Relaxed surfaces of RuTa8 (R-3)

Miller indices refer to the conventional cell with roughly a = 8.0 Å, c = 8.5 Å. A slab's termination, or an adsorbate's site, needn't be the most stable one. Unless it was free, the lattice is the bulk crystal's, which may come from another functional.

A (2-1-13) slab (5 Ru and 40 Ta atoms), relaxed in r2SCAN+rVV10:
45
Lattice="5.4047 0 0 -0.5079 12.521 0 0 0 24.1931" pbc="T T F"
Ta 1.457 0.669 7.532
Ta -0.039 7.554 7.517
Ta 3.41 11.83 7.495
Ta 4.405 2.131 7.569
Ta 1.823 3.473 7.58
Ta 2.525 6.277 7.564
Ta 2.947 9.051 7.571
Ta 0.421 10.391 7.568
Ru 4.872 4.88 7.744
Ta 2.936 1.385 9.815
Ta 3.407 4.184 9.762
Ta 0.933 5.557 9.788
Ta 3.885 7.018 9.825
Ta 1.376 8.343 9.781
Ru 4.387 9.723 9.788
Ta 1.981 11.11 9.771
Ta 4.873 12.457 9.753
Ta 0.458 2.729 9.857
Ta 1.376 0.676 12.083
Ru 4.389 2.072 12.097
Ta 1.997 3.469 12.11
Ta 4.878 4.801 12.102
Ta 2.432 6.255 12.135
Ta -0.041 7.607 12.141
Ta 2.906 9.059 12.052
Ta 0.433 10.411 12.058
Ta 3.392 11.865 12.091
Ta 2.915 1.416 14.337
Ta 0.437 2.76 14.378
Ta 3.397 4.209 14.441
Ta 0.884 5.556 14.422
Ru 3.882 6.943 14.405
Ta 1.489 8.323 14.412
Ta 4.385 9.648 14.368
Ta 1.933 11.109 14.405
Ta 4.863 12.482 14.431
Ru 3.398 11.786 16.449
Ta 1.55 0.672 16.614
Ta 4.372 2.013 16.625
Ta 2.445 6.275 16.625
Ta -0.082 7.615 16.622
Ta 0.341 10.389 16.629
Ta 1.916 3.476 16.661
Ta 4.86 4.836 16.698
Ta 2.904 9.112 16.676

A (3-1-21) slab (5 Ru and 40 Ta atoms), relaxed in r2SCAN+rVV10:
45
Lattice="5.4047 0 0 1.5238 11.5217 0 0 0 27.124" pbc="T T F"
Ta 3.603 4.912 7.706
Ta 3.539 0.303 8.023
Ta 5.051 7.317 8.187
Ta 5.075 2.622 8.429
Ta 0.971 5 8.813
Ru 6.417 9.567 8.794
Ta 0.932 0.278 9.091
Ta 2.459 7.3 9.331
Ta 2.478 2.69 9.508
Ta 4.064 9.621 9.865
Ta 3.975 5.025 10.275
Ta 3.939 0.507 10.577
Ta 5.423 7.346 10.873
Ru 5.414 2.782 11.055
Ta 1.524 9.716 11.284
Ta 1.491 5.043 11.589
Ta 1.455 0.554 11.881
Ta 2.901 7.455 12.179
Ta 2.997 2.865 12.439
Ta 4.465 9.777 12.742
Ta 4.446 5.241 13.03
Ta 4.401 0.605 13.313
Ru 5.913 7.539 13.562
Ta 0.495 2.951 13.811
Ta 1.975 9.836 14.094
Ta 1.956 5.3 14.382
Ta 1.9 0.691 14.685
Ta 3.519 7.622 14.945
Ta 3.442 3.001 15.243
Ta 4.93 10.034 15.535
Ta 4.897 5.362 15.84
Ru 4.887 0.774 16.069
Ta 6.402 7.731 16.251
Ta 0.957 3.048 16.547
Ta 2.445 10.052 16.849
Ta 2.356 5.457 17.259
Ta 2.418 0.865 17.616
Ta 3.961 7.778 17.793
Ta 3.965 3.277 18.033
Ru 5.408 5.51 18.33
Ta 5.449 10.077 18.311
Ta 5.226 0.933 18.695
Ta 1.369 7.76 18.937
Ta 1.357 3.253 19.101
Ta 2.817 10.165 19.418
